Relaxed structures from a DFT study of these cases:
- an O vacancy with 2 N in place of 2 O beside it near the interface of amorphous HfO2 on amorphous In3GaZn2O8
- an O vacancy near the interface of amorphous HfO2 on amorphous In3GaZn2O8

They can include metastable forms and reference structures, such as a clean host or a free molecule. Learned potentials proposed many of the starting structures, and made any amorphous part.

A periodic cell (Ga10Hf40In30N2O157Zn20, charge +3, net moment 1 μB), relaxed in r2SCAN:
259
Lattice="11 0 0 0 11 0 0 0 26.6804" pbc="T T T"
O 7.924 0.939 0
O 4.38 5.721 0.349
In 1.743 9.242 0.283
O 5.078 0.001 0.544
Ga 0.854 4.069 0.748
O 3.492 8.247 0.75
O 10.525 5.384 0.919
In 9.645 1.82 0.952
Zn 5.039 1.88 1.073
O 0.413 7.776 1.143
O 7.002 5.298 1.43
Zn 6.926 7.396 1.454
O 7.451 9.62 1.485
O 8.869 7.334 1.635
In 9.661 9.395 1.79
O 0.577 2.607 1.92
O 0.738 10.199 1.935
In 1.886 0.947 2.018
O 1.949 5.025 2.017
In 4.855 9.496 1.986
In 3.669 6.488 2.119
Zn 7.211 0.422 2.165
In 8.884 5.241 2.322
O 3.564 2.168 2.415
Ga 0.745 6.442 2.417
O 9.224 0.402 2.49
O 6.396 2.261 2.524
Zn 5.919 4.12 2.463
O 9.127 3.186 2.77
O 5.399 7.6 2.785
O 3.153 10.412 2.993
Zn 3.024 3.784 3.336
O 2.13 7.308 3.33
O 4.598 5.011 3.509
O 5.843 10.704 3.535
O 10.518 5.867 3.67
Zn 4.319 0.886 3.795
In 1.585 9.226 3.766
Zn 7.746 2.362 3.941
O 10.302 9.101 3.884
In 10.981 3.417 3.956
O 0.697 1.302 4.245
O 7.884 5.638 4.229
In 9.979 0.128 4.53
In 9.248 7.391 4.603
In 5.775 6.583 4.673
O 1.853 3.867 4.871
O 8.049 0.697 4.999
O 7.288 8.08 4.968
In 6.671 9.959 5.349
O 3.558 1.442 5.43
O 7.058 3.097 5.655
O 9.797 3.641 5.651
Ga 8.135 4.636 5.798
O 3.889 6.91 5.784
O 1.908 9.2 5.838
In 1.571 1.409 6.174
In 2.613 5.279 6.212
O 6.284 5.43 6.367
O 9.985 8.001 6.445
O 4.759 9.765 6.365
O 10.741 0.108 6.544
Ga 3.431 8.475 6.622
Ga 4.273 0.494 6.84
Zn 5.522 3.604 6.794
In 7.658 1.482 6.988
Zn 0.352 9.244 6.984
O 7.392 10.445 7.27
O 5.569 1.662 7.418
O 8.805 5.397 7.375
O 3.863 4.207 7.464
O 1.035 5.558 7.497
In 10.525 4.037 7.691
O 2.724 0.46 7.811
Ga 9.117 7.181 7.782
O 0.849 2.377 7.914
O 9.077 2.367 8.14
Zn 6.572 6.011 8.19
O 7.501 7.671 8.473
O 3.017 8.16 8.466
In 10.335 0.632 8.563
O 6.415 4.054 8.76
O 0.537 9.746 8.933
Zn 1.383 6.703 9.012
In 6.993 9.623 9.114
O 10.299 7.102 9.189
Zn 2.125 2.161 9.338
Zn 5.435 1.38 9.431
In 2.665 10.073 9.408
In 4.436 4.482 9.519
O 4.899 10.49 9.601
O 9.013 10.098 9.729
O 10.011 4.288 9.835
O 5.508 6.354 9.84
O 7.271 1.346 9.864
O 3.995 2.517 9.905
In 8.014 3.384 9.896
O 2.811 5.725 10.121
Ga 10.413 8.81 10.245
O 10.426 1.249 10.52
In 3.921 7.459 10.507
O 2.275 0.642 10.709
Ga 9.683 6.003 10.661
O 1.096 7.645 10.821
O 1.605 3.177 11.081
O 6.348 8.978 11.061
In 8.559 0.617 11.311
O 7.999 5.27 11.276
O 9.027 7.758 11.271
In 6.942 7.03 11.426
O 3.329 9.176 11.469
Ga 5.009 10.176 11.573
In 10.643 3.023 11.662
Zn 0.763 0.344 11.818
In 3.545 1.99 11.95
O 8.574 2.785 11.974
In 2.099 4.982 11.98
O 10.841 9.652 12.009
N 10.933 5.701 12.073
O 5.385 0.92 12.236
O 3.996 4.074 12.164
O 5.05 6.819 12.52
In 1.393 8.348 12.785
O 7.99 10.613 13.003
O 10.777 1.388 13.134
In 9.108 8.786 13.109
Zn 8.21 4.351 13.162
Ga 4.906 5.149 13.296
O 2.552 0.996 13.523
O 2.256 6.483 13.483
O 5.068 9.879 13.607
O 7.5 7.576 13.725
O 1.011 3.862 13.755
O 6.411 4.279 13.84
O 10.651 7.619 13.924
Zn 5.661 8.079 13.945
Hf 6.291 0.422 14.205
Hf 0.138 5.678 14.304
Zn 3.297 10.402 14.367
Zn 9.74 0.633 14.673
Hf 1.128 1.998 14.659
O 2.23 8.768 14.714
N 9.242 5.065 14.796
O 4.18 5.253 15.03
O 5.158 1.932 15.069
Zn 7.966 6.532 15.323
O 8.019 0.444 15.369
Hf 3.071 6.968 15.42
O 0.464 10.924 15.364
O 10.366 2.344 15.606
O 4.84 7.955 15.676
Hf 5.718 3.908 15.789
O 1.282 6.017 15.967
O 5.783 10.727 16.124
O 2.406 2.406 16.166
O 3.051 10.737 16.308
O 7.417 2.818 16.371
Hf 9.23 3.742 16.435
O 6.673 5.521 16.447
Hf 1.321 9.747 16.676
Hf 4.31 1.191 16.847
O 7.68 7.925 16.896
Hf 5.822 8.911 17.177
Hf 7.766 0.91 17.31
O 10.777 8.191 17.346
O 4.562 3.388 17.358
O 2.543 7.819 17.356
O 0.136 4.177 17.522
O 9.477 10.696 17.641
Hf 2.015 3.314 17.885
Hf 0.861 6.54 17.924
O 8.735 4.832 18.06
O 9.19 2.123 18.224
O 5.921 1.26 18.287
Hf 9.023 8.786 18.289
Hf 7.062 6.025 18.364
O 5.36 7.401 18.463
O 4.512 9.889 18.509
O 7.22 10.011 18.467
O 1.251 10.677 18.469
O 3.311 1.828 18.651
O 2.241 5.131 18.802
O 0.837 2.173 19.075
Hf 10.458 0.573 19.23
O 6.026 4.745 19.328
Hf 10.083 3.718 19.407
Hf 3.675 8.154 19.436
Hf 5.207 2.971 19.454
O 8.351 7.222 19.479
O 10.717 5.872 19.555
O 1.522 7.661 19.725
O 10.044 9.453 19.944
Hf 5.906 10.711 20.023
Hf 2.481 0.657 20.104
O 6.803 2.364 20.491
O 8.671 4.52 20.636
O 4.496 1.02 20.716
O 9.805 1.974 20.688
O 3.645 6.573 20.718
O 2.696 9.694 20.73
Hf 1.558 5.725 20.753
O 5.075 9.046 20.913
O 0.603 0.184 21.002
O 4.281 3.682 21.148
O 0.475 3.979 21.054
Hf 9.3 6.343 21.145
Hf 0.685 9.067 21.202
O 7.356 10.619 21.35
O 2.28 1.914 21.719
Hf 7.523 3.429 21.949
O 0.128 6.967 21.896
Hf 0.286 2.12 22.101
O 8.039 7.6 22.098
Hf 4.441 5.474 22.262
O 6.448 5.158 22.383
O 2.284 5.607 22.613
Hf 3.908 9.119 22.62
Hf 4.146 2.132 22.659
Hf 8.205 9.514 22.673
O 1.967 8.558 22.83
O 10.223 9.395 22.786
O 8.9 5.342 23.05
O 4.203 0.018 23.123
O 6.21 2.332 23.232
O 8.918 2.584 23.264
O 4.821 7.357 23.29
O 4.064 4.024 23.646
O 0.6 0.657 23.731
O 0.451 3.235 23.82
Hf 7.289 6.555 23.804
Hf 1.374 6.872 23.874
O 7.282 8.619 24.277
O 8.615 10.899 24.273
Hf 9.743 4.191 24.542
O 3.215 1.813 24.562
Hf 7.521 1.695 24.678
Hf 10.516 10.233 24.701
O 6.14 0.173 24.938
O 10.952 5.893 24.919
O 3.76 9.182 24.873
O 5.777 5.777 24.998
O 2.823 6.301 25.098
Hf 4.134 0.106 25.277
Hf 1.187 1.878 25.277
O 0.599 8.489 25.257
O 8.062 3.487 25.489
O 8.434 6.23 25.49
Hf 3.876 4.301 25.614
Hf 4.516 7.367 25.607
Hf 7.299 9.864 26.066
O 10.852 0.543 26.213
O 10.615 3.112 26.202
O 9.303 9.124 26.229
O 5.319 3.124 26.338
O 2.188 3.49 26.296
Zn 6.779 4.668 26.306
Hf 10.052 7.093 26.362
O 2.399 0.298 26.527
O 6.064 8.278 26.585

A periodic cell (Ga10Hf40In30N2O157Zn20, charge +2, net moment 2 μB), relaxed in r2SCAN:
259
Lattice="11 0 0 0 11 0 0 0 26.6804" pbc="T T T"
O 4.373 5.73 0.347
In 1.738 9.246 0.281
O 5.078 10.998 0.529
Ga 0.845 4.072 0.745
O 3.489 8.253 0.747
In 9.634 1.825 0.946
O 10.521 5.386 0.92
Zn 5.054 1.868 1.081
O 0.417 7.774 1.135
O 7.004 5.29 1.426
Zn 6.915 7.386 1.434
O 7.442 9.643 1.48
O 8.864 7.333 1.607
In 9.635 9.395 1.794
O 0.575 2.607 1.913
O 0.723 10.199 1.93
In 1.881 0.948 2.012
O 1.947 5.029 2.007
In 4.868 9.5 1.978
In 3.665 6.497 2.119
Zn 7.22 0.414 2.237
In 8.881 5.253 2.329
O 3.566 2.161 2.42
Ga 0.74 6.443 2.414
O 9.236 0.412 2.489
O 6.404 2.265 2.524
Zn 5.913 4.117 2.453
O 9.133 3.197 2.772
O 5.4 7.601 2.78
O 3.146 10.407 2.973
Zn 3.026 3.787 3.321
O 2.123 7.312 3.326
O 4.6 5.015 3.5
O 5.82 10.7 3.554
O 10.513 5.886 3.673
In 1.573 9.229 3.749
Zn 4.289 0.871 3.813
Zn 7.747 2.393 3.948
O 10.285 9.098 3.89
In 10.99 3.413 3.959
O 0.709 1.301 4.242
O 7.882 5.637 4.238
In 9.976 0.14 4.515
In 9.248 7.389 4.638
In 5.775 6.58 4.67
O 1.858 3.892 4.848
O 8.037 0.702 4.98
O 7.285 8.079 4.972
In 6.663 9.956 5.349
O 3.546 1.417 5.457
O 9.797 3.638 5.646
O 7.056 3.106 5.669
Ga 8.133 4.643 5.815
O 3.881 6.913 5.759
O 1.902 9.223 5.818
In 1.565 1.344 6.191
In 2.619 5.276 6.213
O 6.29 5.451 6.381
O 4.761 9.756 6.368
O 10.72 0.106 6.521
O 9.968 7.982 6.489
Ga 3.42 8.474 6.607
Zn 5.527 3.61 6.825
Ga 4.274 0.477 6.871
In 7.659 1.469 6.976
Zn 0.341 9.241 6.965
O 7.425 10.423 7.255
O 5.577 1.649 7.423
O 8.819 5.381 7.389
O 3.865 4.219 7.479
O 1.034 5.548 7.487
In 10.536 4.015 7.688
O 2.73 0.419 7.846
O 0.856 2.349 7.916
Ga 9.151 7.14 7.851
O 9.075 2.356 8.125
Zn 6.519 6.041 8.198
O 2.997 8.134 8.424
In 10.324 0.62 8.56
O 7.547 7.628 8.595
O 6.392 4.08 8.783
O 0.52 9.781 8.88
Zn 1.386 6.717 9.003
In 7.026 9.631 9.114
O 10.365 7.067 9.236
Zn 2.134 2.087 9.341
Zn 5.443 1.354 9.438
In 2.644 9.99 9.441
In 4.409 4.474 9.553
O 4.956 10.448 9.582
O 9.041 10.089 9.733
O 9.999 4.268 9.816
O 5.43 6.405 9.823
O 7.285 1.338 9.85
O 4 2.487 9.896
In 8.004 3.39 9.887
O 2.746 5.684 10.121
Ga 10.483 8.82 10.252
O 10.432 1.244 10.517
In 3.804 7.414 10.598
O 2.292 0.578 10.713
Ga 9.736 5.966 10.736
O 1.264 7.881 10.725
O 1.635 3.073 11.125
O 6.519 9.069 11.13
In 8.566 0.608 11.306
O 7.989 5.28 11.262
In 6.954 7.058 11.324
O 9.102 7.73 11.286
O 3.447 9.205 11.51
In 10.637 3.034 11.621
Ga 5.084 10.177 11.565
Zn 0.774 0.36 11.833
In 3.546 1.976 11.946
O 8.567 2.787 11.957
In 2.057 4.931 11.997
O 10.825 9.677 12.036
O 4.013 4.088 12.108
N 10.945 5.506 12.126
O 5.409 0.928 12.235
O 5.089 6.824 12.494
In 1.361 8.341 12.781
O 8.055 10.663 13.049
O 10.791 1.429 13.129
Zn 8.204 4.361 13.144
In 9.103 8.782 13.11
Ga 4.918 5.151 13.263
O 2.287 6.51 13.443
O 2.561 0.988 13.529
O 5.118 9.893 13.639
O 7.514 7.583 13.743
O 6.406 4.265 13.832
O 1.098 3.872 13.86
O 10.652 7.619 13.939
Zn 5.677 8.074 13.933
Hf 6.306 0.44 14.217
Hf 0.081 5.666 14.288
Zn 3.317 10.387 14.346
Zn 9.731 0.634 14.638
Hf 1.134 2.005 14.662
O 2.223 8.776 14.708
N 9.209 5.051 14.815
O 4.18 5.253 14.995
O 5.145 1.935 15.072
Zn 7.953 6.531 15.326
O 8.023 0.456 15.391
Hf 3.057 6.962 15.386
O 0.441 10.906 15.359
O 10.364 2.334 15.608
O 4.833 7.956 15.665
Hf 5.705 3.913 15.778
O 1.287 6.029 15.955
O 2.412 2.375 16.189
O 5.797 10.748 16.15
O 3.058 10.729 16.297
O 7.398 2.821 16.382
Hf 9.222 3.725 16.438
O 6.648 5.529 16.448
Hf 1.323 9.747 16.656
Hf 4.298 1.193 16.848
O 7.667 7.927 16.904
Hf 5.808 8.911 17.167
Hf 7.75 0.906 17.32
O 10.769 8.193 17.348
O 4.551 3.4 17.357
O 2.542 7.822 17.357
O 0.134 4.178 17.52
O 9.462 10.697 17.652
Hf 2.013 3.318 17.884
Hf 0.866 6.545 17.903
O 8.725 4.832 18.058
O 9.188 2.126 18.224
O 5.907 1.266 18.301
Hf 9.016 8.787 18.288
Hf 7.053 6.028 18.359
O 5.351 7.408 18.463
O 4.499 9.893 18.509
O 7.208 10.009 18.475
O 1.248 10.683 18.461
O 3.31 1.841 18.662
O 2.237 5.136 18.803
O 0.835 2.179 19.077
Hf 10.457 0.575 19.222
O 6.013 4.757 19.33
Hf 10.08 3.723 19.402
Hf 3.662 8.158 19.425
Hf 5.2 2.979 19.453
O 10.714 5.875 19.548
O 8.342 7.223 19.478
O 1.514 7.668 19.725
O 10.037 9.453 19.947
Hf 5.896 10.71 20.022
Hf 2.475 0.662 20.103
O 6.799 2.382 20.49
O 8.667 4.524 20.633
O 4.492 1.024 20.721
O 9.802 1.976 20.681
Hf 1.55 5.732 20.745
O 3.637 6.58 20.717
O 2.69 9.699 20.729
O 5.068 9.048 20.912
O 0.597 0.187 20.999
O 4.272 3.688 21.149
O 0.467 3.984 21.054
Hf 9.296 6.348 21.137
Hf 0.679 9.069 21.198
O 7.345 10.626 21.353
O 2.273 1.918 21.719
Hf 7.516 3.442 21.95
O 0.121 6.971 21.894
Hf 0.276 2.125 22.098
O 8.034 7.603 22.094
Hf 4.431 5.479 22.259
O 6.439 5.169 22.381
O 2.276 5.611 22.608
Hf 3.901 9.122 22.615
Hf 4.141 2.136 22.657
Hf 8.2 9.518 22.669
O 1.96 8.56 22.827
O 10.22 9.396 22.784
O 8.892 5.346 23.043
O 4.195 0.021 23.12
O 6.204 2.339 23.225
O 8.923 2.589 23.25
O 4.814 7.362 23.289
O 4.059 4.03 23.647
O 0.595 0.662 23.727
O 0.447 3.241 23.818
Hf 7.283 6.564 23.803
Hf 1.366 6.875 23.871
O 7.28 8.627 24.274
O 8.617 10.905 24.256
Hf 9.738 4.2 24.535
O 3.209 1.817 24.559
Hf 7.527 1.694 24.665
Hf 10.511 10.236 24.698
O 6.136 0.18 24.928
O 10.946 5.897 24.919
O 3.75 9.187 24.869
O 5.771 5.783 24.997
O 2.815 6.304 25.095
Hf 4.13 0.11 25.273
Hf 1.18 1.882 25.272
O 0.594 8.494 25.254
O 8.049 3.5 25.462
O 8.43 6.236 25.481
Hf 3.869 4.308 25.615
Hf 4.51 7.374 25.605
Hf 7.291 9.881 26.081
O 10.85 0.548 26.207
O 10.604 3.117 26.197
O 9.297 9.133 26.223
O 2.179 3.496 26.29
Zn 6.771 4.666 26.303
O 5.304 3.134 26.355
Hf 10.042 7.102 26.365
O 2.394 0.302 26.525
O 7.932 0.958 26.646
O 6.055 8.284 26.576

A periodic cell (Ga10Hf40In30N2O157Zn20), relaxed in r2SCAN:
259
Lattice="11 0 0 0 11 0 0 0 26.6804" pbc="T T T"
O 4.348 5.736 0.323
In 1.735 9.248 0.274
O 5.086 0.004 0.527
O 3.48 8.249 0.73
Ga 0.837 4.077 0.758
O 10.517 5.389 0.911
In 9.629 1.823 0.957
Zn 5.062 1.874 1.08
O 0.421 7.77 1.132
O 7.005 5.292 1.422
Zn 6.915 7.386 1.428
O 7.441 9.638 1.48
O 8.864 7.327 1.574
In 9.628 9.372 1.803
O 0.582 2.607 1.924
O 0.713 10.187 1.929
In 1.867 0.939 2.025
O 1.943 5.034 2.006
In 4.862 9.489 1.954
In 3.664 6.489 2.106
Zn 7.227 0.407 2.251
In 8.886 5.258 2.327
O 3.563 2.15 2.409
Ga 0.741 6.447 2.416
O 9.247 0.392 2.483
O 6.412 2.255 2.516
Zn 5.934 4.107 2.454
O 9.135 3.19 2.75
O 5.389 7.593 2.764
O 3.137 10.394 2.953
Zn 3.026 3.78 3.306
O 2.131 7.316 3.308
O 4.599 5 3.467
O 5.798 10.688 3.526
O 10.517 5.893 3.67
In 1.563 9.223 3.741
Zn 4.278 0.86 3.799
O 10.28 9.061 3.903
Zn 7.758 2.403 3.951
In 10.984 3.391 3.967
O 0.697 1.271 4.243
O 7.891 5.604 4.221
In 9.964 0.105 4.517
In 5.772 6.555 4.655
In 9.251 7.348 4.69
O 1.856 3.878 4.819
O 8.018 0.657 4.925
O 7.29 8.063 4.875
In 6.64 9.911 5.299
O 3.512 1.357 5.442
O 9.79 3.653 5.631
O 7.049 3.065 5.652
O 3.859 6.875 5.713
Ga 8.076 4.628 5.832
O 1.868 9.183 5.801
In 1.549 1.28 6.205
In 2.611 5.239 6.213
O 6.304 5.464 6.341
O 4.743 9.689 6.323
O 10.711 0.052 6.512
O 9.895 7.946 6.566
Ga 3.39 8.421 6.579
Ga 4.246 0.402 6.846
Zn 5.483 3.559 6.83
In 7.612 1.39 6.925
Zn 0.318 9.177 6.968
O 7.457 10.32 7.18
O 5.556 1.542 7.393
O 8.799 5.339 7.411
O 0.997 5.558 7.433
O 3.8 4.168 7.482
In 10.559 3.998 7.653
O 2.714 0.333 7.832
O 0.856 2.301 7.921
O 9.081 2.276 8.019
Ga 9.139 7.068 7.956
Zn 6.443 6.024 8.146
O 2.951 8.072 8.371
In 10.329 0.566 8.555
O 6.345 4.027 8.746
O 7.527 7.572 8.738
O 0.516 9.73 8.866
Zn 1.408 6.687 8.969
In 7.017 9.686 9.079
O 10.398 7.006 9.308
Zn 5.401 1.298 9.4
Zn 2.11 2.032 9.382
In 2.637 9.896 9.447
In 4.349 4.447 9.518
O 4.917 10.373 9.591
O 7.276 1.116 9.664
In 8.04 3.283 9.655
O 9.984 4.217 9.739
O 5.306 6.409 9.745
O 9.068 10.004 9.7
O 4.007 2.452 9.906
O 2.674 5.605 10.163
Ga 10.508 8.763 10.26
O 10.38 1.238 10.502
O 2.308 0.484 10.706
In 3.716 7.333 10.723
O 1.389 7.911 10.716
Ga 9.774 5.867 10.842
O 7.9 5.254 11.047
In 6.965 7.097 11.032
In 8.518 0.494 11.237
O 1.654 2.94 11.178
O 6.611 9.135 11.153
O 9.108 7.651 11.325
In 10.566 3.053 11.638
O 3.506 9.163 11.632
Ga 5.107 10.158 11.577
O 8.401 2.635 11.74
Zn 0.746 0.381 11.779
In 3.547 1.962 11.948
In 1.967 4.824 12.026
O 10.835 9.66 11.999
O 5.447 0.923 12.226
O 4.018 4.102 12.156
N 10.764 5.13 12.262
O 5.187 6.837 12.455
Zn 7.602 4.097 12.569
In 1.435 8.377 12.783
O 10.85 1.46 13.122
In 9.153 8.743 13.118
O 8.125 10.677 13.076
Ga 4.811 5.244 13.32
O 2.298 6.494 13.482
O 2.627 0.97 13.555
O 5.199 9.899 13.682
O 6.4 4.416 13.883
O 7.626 7.639 13.944
O 10.764 7.637 13.902
Zn 5.781 8.061 13.917
O 1.373 3.899 14.034
Hf 6.367 0.454 14.218
Hf 0.247 5.697 14.258
Zn 3.384 10.373 14.367
Zn 9.802 0.635 14.624
Hf 1.224 2.023 14.66
O 2.262 8.785 14.745
O 5.221 1.981 15.072
O 4.211 5.332 15.087
O 8.082 0.53 15.398
O 0.486 10.947 15.44
O 10.355 2.457 15.464
Zn 8.096 6.621 15.467
N 9.712 5.521 15.627
Hf 3.077 7.055 15.556
O 4.923 7.977 15.658
Hf 5.707 3.97 15.825
O 1.35 6.077 16.115
O 2.483 2.311 16.218
O 5.881 10.805 16.186
O 3.127 10.729 16.313
O 7.392 2.863 16.419
Hf 9.236 3.651 16.52
O 6.748 5.53 16.496
Hf 1.397 9.739 16.727
Hf 4.331 1.218 16.848
O 7.641 7.987 17.022
Hf 5.783 8.958 17.195
Hf 7.744 0.914 17.328
O 10.651 8.195 17.345
O 4.561 3.429 17.372
Hf 10.775 6.148 17.407
O 2.768 8.101 17.383
O 0.164 4.024 17.589
O 9.48 10.77 17.693
Hf 2.078 3.285 17.929
O 8.922 5.015 18.077
O 9.204 2.2 18.22
O 5.935 1.328 18.32
Hf 7.051 6.132 18.391
Hf 9 8.889 18.366
O 5.393 7.453 18.511
O 7.219 10.087 18.513
O 1.283 10.678 18.517
O 4.552 9.98 18.572
O 3.365 1.819 18.678
O 2.425 4.872 19.007
O 0.901 2.156 19.181
Hf 10.493 0.583 19.28
O 6.095 4.761 19.303
Hf 3.606 8.25 19.387
Hf 5.215 3.014 19.465
Hf 10.139 3.706 19.505
O 10.767 5.861 19.523
O 8.417 7.256 19.511
O 1.566 7.786 19.879
O 10.041 9.543 20
Hf 5.934 10.79 20.075
Hf 2.504 0.715 20.153
O 6.815 2.396 20.515
O 8.662 4.529 20.623
Hf 1.616 5.819 20.568
O 9.807 1.97 20.712
O 3.724 6.65 20.66
O 4.516 1.094 20.768
O 2.757 9.776 20.79
O 5.148 9.144 20.98
O 0.637 0.22 21.053
O 0.413 4.025 21.132
O 4.354 3.719 21.18
Hf 9.337 6.343 21.168
Hf 0.728 9.095 21.236
O 7.425 10.69 21.371
O 2.296 1.985 21.763
O 0.093 7.021 21.924
Hf 7.517 3.478 21.969
Hf 0.299 2.168 22.127
O 8.067 7.611 22.102
Hf 4.423 5.538 22.22
O 6.442 5.208 22.382
O 2.291 5.659 22.494
Hf 3.938 9.168 22.62
Hf 4.162 2.193 22.682
Hf 8.224 9.532 22.675
O 10.229 9.418 22.822
O 1.99 8.587 22.859
O 8.886 5.333 23.043
O 4.191 0.072 23.147
O 6.218 2.378 23.259
O 8.932 2.611 23.267
O 4.84 7.386 23.297
O 4.05 4.085 23.637
O 0.62 0.676 23.76
Hf 7.282 6.581 23.8
Hf 1.366 6.862 23.796
O 0.461 3.256 23.858
O 7.286 8.643 24.276
O 8.627 10.919 24.273
O 3.237 1.877 24.606
Hf 9.741 4.215 24.554
Hf 7.544 1.704 24.677
Hf 10.521 10.245 24.713
O 6.147 0.195 24.928
O 10.963 5.903 24.906
O 3.778 9.213 24.877
O 5.791 5.8 25.008
O 2.826 6.3 25.032
Hf 4.14 0.137 25.28
Hf 1.187 1.89 25.303
O 0.594 8.495 25.254
O 8.061 3.504 25.491
O 8.452 6.235 25.463
Hf 3.856 4.305 25.601
Hf 4.503 7.376 25.585
Hf 7.292 9.886 26.081
O 10.855 0.556 26.235
O 10.601 3.116 26.214
O 9.299 9.139 26.224
O 2.172 3.515 26.307
Zn 6.762 4.666 26.303
Hf 10.059 7.111 26.348
O 5.305 3.148 26.36
O 2.396 0.306 26.529
O 6.047 8.291 26.575
O 7.93 0.96 26.655
